Relaxed point defects in Pr2PdSn6 (Cmmm)

Each is one defect in a periodic cell, named by the atoms that it adds and removes. Nearby atoms may have rearranged, and its site needn't be the most stable one. Unless it was free, the lattice is the bulk crystal's, which may come from another functional.

One Pr vacancy (Pd6Pr11Sn36), relaxed in r2SCAN:
53
Lattice="-4.4341 0 9.0915 13.3022 0 0 -24.3874 11.8925 -9.0915" pbc="T T T"
Sn -19.982 10.247 -6.829
Sn -11.079 10.243 -6.808
Sn -15.494 10.251 -6.834
Pd -17.738 11.857 -6.824
Sn -22.18 10.308 -4.565
Pr -11.094 7.739 -4.541
Pr -15.499 7.755 -4.548
Pr -6.662 7.76 -4.536
Sn -17.724 10.303 -4.536
Sn -13.297 10.326 -4.548
Sn -6.652 4.982 -2.272
Sn -13.308 6.883 -2.283
Sn -8.89 6.873 -2.277
Sn -4.415 6.871 -2.298
Sn -15.524 10.249 -2.281
Sn -11.126 10.246 -2.258
Sn -19.929 10.252 -2.26
Pd -22.181 11.852 -2.272
Sn -2.158 4.946 -2.17
Sn 2.158 4.951 -2.173
Sn 6.645 1.577 0.001
Sn -2.161 1.669 -0.005
Sn 2.144 1.673 0.002
Pr -8.872 4.133 0.003
Pr -4.438 4.129 -0.006
Pr -15.509 7.733 -0.005
Pr -11.1 7.72 0.007
Pr -6.645 7.733 -0.001
Sn -22.171 10.279 -0.002
Sn -17.724 10.305 -0.013
Sn -13.3 10.316 0.005
Pd 11.12 0.017 2.245
Sn 0 1.75 2.211
Sn -11.14 4.958 2.202
Sn -2.164 4.957 2.185
Pd 2.2 0.037 2.263
Sn -4.438 1.63 2.284
Sn 4.453 1.637 2.285
Sn -6.654 4.984 2.29
Sn -17.72 6.875 2.263
Sn -13.305 6.89 2.273
Sn -8.885 6.879 2.277
Sn -2.224 1.584 4.544
Sn 6.652 1.588 4.535
Pr -8.876 4.139 4.545
Pr -4.418 4.147 4.524
Sn 2.2 1.587 4.559
Pr -0.022 4.151 4.563
Pd -2.25 0.03 6.84
Pd 6.665 0.033 6.823
Sn 0.007 1.638 6.801
Sn 4.412 1.638 6.81
Sn -4.44 1.755 6.881

One Pd vacancy (Pd5Pr12Sn36), relaxed in r2SCAN:
53
Lattice="-4.4341 0 9.0915 13.3022 0 0 -24.3874 11.8925 -9.0915" pbc="T T T"
Sn -15.524 10.213 -6.817
Sn -20.027 10.368 -6.815
Sn -11.014 10.359 -6.815
Pd -13.338 11.889 -6.809
Pr -11.063 7.789 -4.554
Pr -6.667 7.793 -4.555
Sn -13.302 10.288 -4.553
Sn -22.172 10.393 -4.605
Pr -15.523 7.733 -4.538
Sn -17.72 10.298 -4.548
Sn -6.66 4.98 -2.267
Sn -2.21 4.988 -2.26
Sn 2.223 4.988 -2.267
Sn -13.293 6.913 -2.279
Sn -8.874 6.905 -2.279
Sn -4.441 6.904 -2.286
Sn -15.521 10.231 -2.288
Sn -11.089 10.248 -2.268
Sn -19.957 10.23 -2.247
Pd -22.158 11.89 -2.248
Sn -2.234 1.595 0.002
Sn 6.651 1.605 0.007
Pr -8.89 4.104 0.008
Pr 0.016 4.099 0.01
Pr -4.431 4.159 -0.008
Pr -6.649 7.73 -0.005
Pr -15.5 7.793 0.012
Pr -11.102 7.794 0.018
Sn -22.156 10.282 0.01
Sn -17.746 10.297 -0.002
Sn 2.218 1.499 0.06
Sn -13.29 10.404 0.061
Pd 6.687 0.003 2.263
Sn 0.074 1.524 2.269
Sn 4.363 1.534 2.269
Sn -4.429 1.68 2.272
Sn -11.083 4.995 2.279
Sn -6.659 4.986 2.278
Sn -2.208 4.972 2.282
Sn -17.729 6.906 2.268
Sn -13.304 6.897 2.267
Sn -8.877 6.921 2.264
Sn 2.205 1.488 4.485
Sn -2.231 1.611 4.536
Sn 6.66 1.596 4.548
Pr -8.888 4.1 4.534
Pr 0.017 4.099 4.528
Pr -4.436 4.163 4.551
Pd -2.23 0.002 6.794
Pd 6.651 0 6.819
Sn 0.004 1.645 6.814
Sn -4.431 1.662 6.792
Sn 4.436 1.661 6.834

One Sn vacancy (Pd6Pr12Sn35), relaxed in r2SCAN:
53
Lattice="-4.4341 0 9.0915 13.3022 0 0 -24.3874 11.8925 -9.0915" pbc="T T T"
Sn -19.944 10.257 -6.818
Sn -15.534 10.256 -6.81
Sn -11.086 10.288 -6.82
Pd -22.156 11.881 -6.799
Pd -13.316 11.881 -6.831
Sn -17.737 10.312 -4.553
Sn -13.274 10.315 -4.568
Pr -11.087 7.743 -4.535
Pr -15.507 7.764 -4.548
Pr -6.665 7.767 -4.543
Sn -22.196 10.325 -4.534
Sn -6.652 4.974 -2.261
Sn -2.221 4.975 -2.278
Sn 2.22 4.963 -2.268
Sn -13.304 6.893 -2.282
Sn -8.872 6.907 -2.263
Sn -4.437 6.914 -2.289
Sn -19.959 10.28 -2.265
Sn -15.537 10.262 -2.273
Sn -11.077 10.261 -2.271
Pd -26.607 11.88 -2.27
Sn -2.131 1.557 0.019
Sn 2.108 1.556 0.047
Sn 6.658 1.613 0.015
Pr -8.873 4.156 0.012
Pr -4.43 4.155 0.005
Pr -0.008 4.152 -0.032
Pr -15.518 7.744 -0.006
Pr -11.1 7.762 0.002
Pr -6.635 7.772 0
Sn -22.172 10.309 0.006
Sn -17.705 10.325 -0.007
Sn -13.323 10.314 0.021
Pd 6.648 0.021 2.271
Sn -4.404 1.655 2.265
Sn 4.403 1.654 2.27
Sn -11.111 4.991 2.274
Sn -6.652 5.004 2.274
Sn -2.192 4.984 2.273
Sn -17.725 6.914 2.268
Sn -13.31 6.931 2.272
Sn -8.881 6.926 2.271
Sn -2.131 1.55 4.51
Sn 2.132 1.566 4.535
Sn 6.639 1.613 4.53
Pr -8.878 4.156 4.53
Pr -4.436 4.151 4.53
Pr 0.004 4.154 4.576
Sn -4.397 1.661 6.747
Pd 6.642 0.03 6.789
Sn 4.429 1.693 6.813
Pd 2.214 0.029 6.854
Sn -0.04 1.665 6.887

One interstitial H atom (HPd2Pr4Sn12), relaxed in r2SCAN with the lattice free:
19
Lattice="-2.2227 11.8798 9.0897 -2.235 -11.8821 -13.6345 -2.2227 11.8798 18.1794" pbc="T T T"
Pr -2.126 -7.824 -8.975
Sn -2.235 -5.088 -6.703
Pd -2.228 -0.122 -2.165
Sn -4.463 1.523 -2.157
Sn -2.226 1.485 0.114
Sn -4.463 1.523 2.386
Sn -2.23 4.828 2.545
Pr -4.57 4.057 4.659
Sn -2.23 4.828 6.773
Sn -4.457 6.792 6.931
Pr -2.223 7.591 9.204
Sn -4.451 10.142 9.204
Sn -2.216 10.118 11.478
Pd -4.451 11.758 11.483
Sn -4.456 10.143 13.749
Sn -4.454 13.403 13.749
H -4.447 17.034 18.294
Pr -4.449 19.509 22.838
Sn -4.439 21.998 25.109
